Relaxed structures: I41/amd Sn(101) on P21/c Ag2SiS3(10-1)

4 cells of Sn(101) on 1 of Ag2SiS3(10-1), with [10-1] along [010]; the film is strained by −0.6% and −1.1% in the plane and +0.9% along its normal. The learned potential PET-MAD placed the film on the substrate, for up to three pairs of terminations. DFT then relaxed up to 6 Å on each side of the interface, with the rest of the substrate held and the rest of the film rigid, and the same atoms of each slab alone.

The interface (24 Ag, 36 S, 12 Si and 40 Sn atoms), relaxed in r2SCAN+rVV10:
112
Lattice="6.6115 0 0 0 11.5389 0 0 0 48" pbc="T T F"
S 4.198 0.822 6.736
S 4.877 8.892 6.781
Ag 2.662 9.858 6.857
S 0.827 11.297 7.42
Si 5.295 10.809 7.526
Ag 3.349 1.84 8.802
Ag 3.798 8.373 9.101
Si 0.85 11.022 9.563
S 5.342 10.746 9.758
S 4.996 3.421 9.944
Ag 0.905 3.632 9.877
S 5.479 6.8 10.121
S 1.849 9.319 10.315
S 1.556 1.223 10.541
S 2.246 5.504 10.759
Si 4.414 5.214 10.879
Ag 3.842 0.478 11.299
Ag 0.186 8.002 11.891
Ag 6.21 2.492 12.091
Ag 2.574 9.777 12.732
Si 2.28 5.275 12.948
S 4.436 4.983 13.07
S 4.982 9.268 13.285
S 4.6 1.23 13.505
S 1.294 3.565 13.636
S 1.676 7.066 13.856
S 1.13 11.351 14.071
Si 5.585 11.059 14.193
Ag 5.88 6.557 14.409
Ag 3.083 2.45 15.169
Ag 3.529 8.254 15.263
Ag 0.731 4.146 16.023
Si 1.026 11.183 16.239
S 5.482 10.891 16.361
S 4.935 3.637 16.576
S 5.317 7.139 16.796
S 2.011 9.474 16.927
S 1.629 1.436 17.147
S 2.176 5.721 17.362
Si 4.332 5.429 17.484
Ag 4.037 0.927 17.7
Ag 0.223 8.358 18.459
Ag 6.388 2.624 18.554
Ag 2.574 10.055 19.314
Si 2.28 5.553 19.529
S 4.436 5.261 19.652
S 4.982 9.546 19.867
S 4.6 1.508 20.087
S 1.294 3.843 20.217
S 1.676 7.345 20.438
S 1.13 0.091 20.652
Si 5.585 11.338 20.775
Ag 5.88 6.836 20.991
Ag 2.949 2.626 21.654
Ag 3.425 8.646 21.83
Ag 0.534 4.438 22.47
Si 1.106 11.45 22.854
S 5.55 11.125 22.968
S 4.834 3.834 23.214
S 5.101 7.334 23.339
S 2.207 9.893 23.642
S 1.652 1.728 23.78
Ag 4.155 1.396 23.931
S 2.01 5.819 23.926
Si 4.154 5.634 24.132
Ag 0.492 8.264 24.428
Ag 6.466 3.216 25.019
Si 1.996 5.766 26.135
S 4.184 5.518 26.271
S 1.339 7.642 26.761
S 1.084 4.07 26.963
Ag 5.668 7.198 27.764
Sn 3.489 1.86 29.06
Sn 3.514 7.645 29.405
Sn 6.561 4.663 29.513
Sn 6.556 10.495 29.552
Sn 0.642 1.808 30.131
Sn 3.626 4.686 30.123
Sn 3.645 10.562 30.078
Sn 0.584 7.611 30.159
Sn 4.79 1.828 31.887
Sn 4.871 7.578 32.116
Sn 1.538 4.729 32.232
Sn 1.558 10.468 32.19
Sn 5.204 4.679 32.831
Sn 5.206 10.499 32.808
Sn 1.917 1.829 32.906
Sn 1.967 7.599 32.969
Sn 6.355 1.825 34.978
Sn 3.049 4.71 34.978
Sn 6.355 7.595 34.978
Sn 3.049 10.479 34.978
Sn 3.431 1.825 35.705
Sn 0.125 4.71 35.705
Sn 3.431 7.594 35.705
Sn 0.125 10.479 35.705
Sn 1.232 1.824 37.795
Sn 4.537 4.709 37.795
Sn 1.232 7.593 37.795
Sn 4.537 10.478 37.795
Sn 4.921 1.826 38.549
Sn 1.615 4.711 38.549
Sn 4.921 7.596 38.549
Sn 1.615 10.48 38.549
Sn 2.601 1.828 40.559
Sn 5.907 4.713 40.559
Sn 2.601 7.597 40.559
Sn 5.907 10.482 40.559
Sn 6.33 1.828 41.271
Sn 3.025 4.713 41.271
Sn 6.33 7.597 41.271
Sn 3.025 10.482 41.271

The slab of P21/c Ag2SiS3(10-1) alone (24 Ag, 36 S and 12 Si atoms), relaxed in r2SCAN+rVV10:
72
Lattice="6.6115 0 0 0 11.5389 0 0 0 33.6" pbc="T T F"
S 4.198 0.822 6.677
S 4.877 8.892 6.722
Ag 2.662 9.858 6.798
S 0.827 11.297 7.361
Si 5.295 10.809 7.467
Ag 3.349 1.84 8.743
Ag 3.798 8.373 9.042
Si 0.85 11.022 9.504
S 5.342 10.746 9.699
Ag 0.905 3.632 9.818
S 4.996 3.421 9.885
S 5.479 6.8 10.062
S 1.849 9.319 10.256
S 1.556 1.223 10.482
S 2.246 5.504 10.7
Si 4.414 5.214 10.82
Ag 3.842 0.478 11.24
Ag 0.186 8.002 11.832
Ag 6.21 2.492 12.032
Ag 2.574 9.777 12.673
Si 2.28 5.275 12.889
S 4.436 4.983 13.011
S 4.982 9.268 13.226
S 4.6 1.23 13.446
S 1.294 3.565 13.577
S 1.676 7.066 13.797
S 1.13 11.351 14.012
Si 5.585 11.059 14.134
Ag 5.88 6.557 14.35
Ag 3.083 2.45 15.11
Ag 3.529 8.254 15.204
Ag 0.731 4.146 15.964
Si 1.026 11.183 16.18
S 5.482 10.891 16.302
S 4.935 3.637 16.517
S 5.317 7.139 16.737
S 2.011 9.474 16.868
S 1.629 1.436 17.088
S 2.176 5.721 17.303
Si 4.332 5.429 17.425
Ag 4.037 0.927 17.641
Ag 0.223 8.358 18.4
Ag 6.388 2.624 18.495
Ag 2.574 10.055 19.255
Si 2.28 5.553 19.471
S 4.436 5.261 19.593
S 4.982 9.546 19.808
S 4.6 1.508 20.028
S 1.294 3.843 20.158
S 1.676 7.345 20.378
S 1.13 0.091 20.593
Si 5.585 11.338 20.716
Ag 5.88 6.836 20.931
Ag 2.928 2.621 21.587
Ag 3.491 8.585 21.782
Ag 0.568 4.558 22.394
Si 1.119 11.407 22.788
S 5.557 11.102 22.906
S 4.866 3.846 23.12
S 5.167 7.305 23.345
S 2.187 9.819 23.547
S 1.702 1.672 23.714
Ag 4.219 1.431 23.799
S 2.04 5.883 23.9
Si 4.167 5.6 24.096
Ag 0.499 8.268 24.567
Ag 0.01 3.242 24.865
Si 1.987 5.786 26.136
S 4.15 5.325 26.239
Ag 5.963 6.789 26.812
S 0.916 4.215 26.919
S 1.586 7.711 26.873

The strained slab of I41/amd Sn(101) alone (40 Sn atoms), relaxed in r2SCAN+rVV10:
40
Lattice="6.6115 0 0 0 11.5389 0 0 0 25.6" pbc="T T F"
Sn 0.061 4.699 6.723
Sn 3.348 1.836 6.826
Sn 3.28 7.575 7.104
Sn 6.564 10.488 7.179
Sn 0.373 7.539 7.625
Sn 3.655 10.508 7.606
Sn 0.498 1.882 7.681
Sn 3.857 4.669 7.705
Sn 1.453 4.697 9.492
Sn 4.787 1.838 9.562
Sn 4.869 7.577 9.714
Sn 1.594 10.487 9.743
Sn 5.207 10.499 10.337
Sn 1.883 1.859 10.438
Sn 1.893 7.556 10.353
Sn 5.194 4.686 10.47
Sn 6.322 1.824 12.517
Sn 3.017 4.708 12.517
Sn 6.322 7.593 12.517
Sn 3.017 10.478 12.517
Sn 3.398 1.823 13.244
Sn 0.092 4.708 13.244
Sn 3.398 7.593 13.244
Sn 0.092 10.477 13.244
Sn 1.199 1.822 15.334
Sn 4.505 4.707 15.334
Sn 1.199 7.592 15.334
Sn 4.505 10.476 15.334
Sn 4.888 1.825 16.088
Sn 1.583 4.71 16.088
Sn 4.888 7.594 16.088
Sn 1.583 10.479 16.088
Sn 2.568 1.826 18.098
Sn 5.874 4.711 18.098
Sn 2.568 7.596 18.098
Sn 5.874 10.48 18.098
Sn 6.298 1.826 18.809
Sn 2.992 4.711 18.809
Sn 6.298 7.596 18.809
Sn 2.992 10.481 18.809
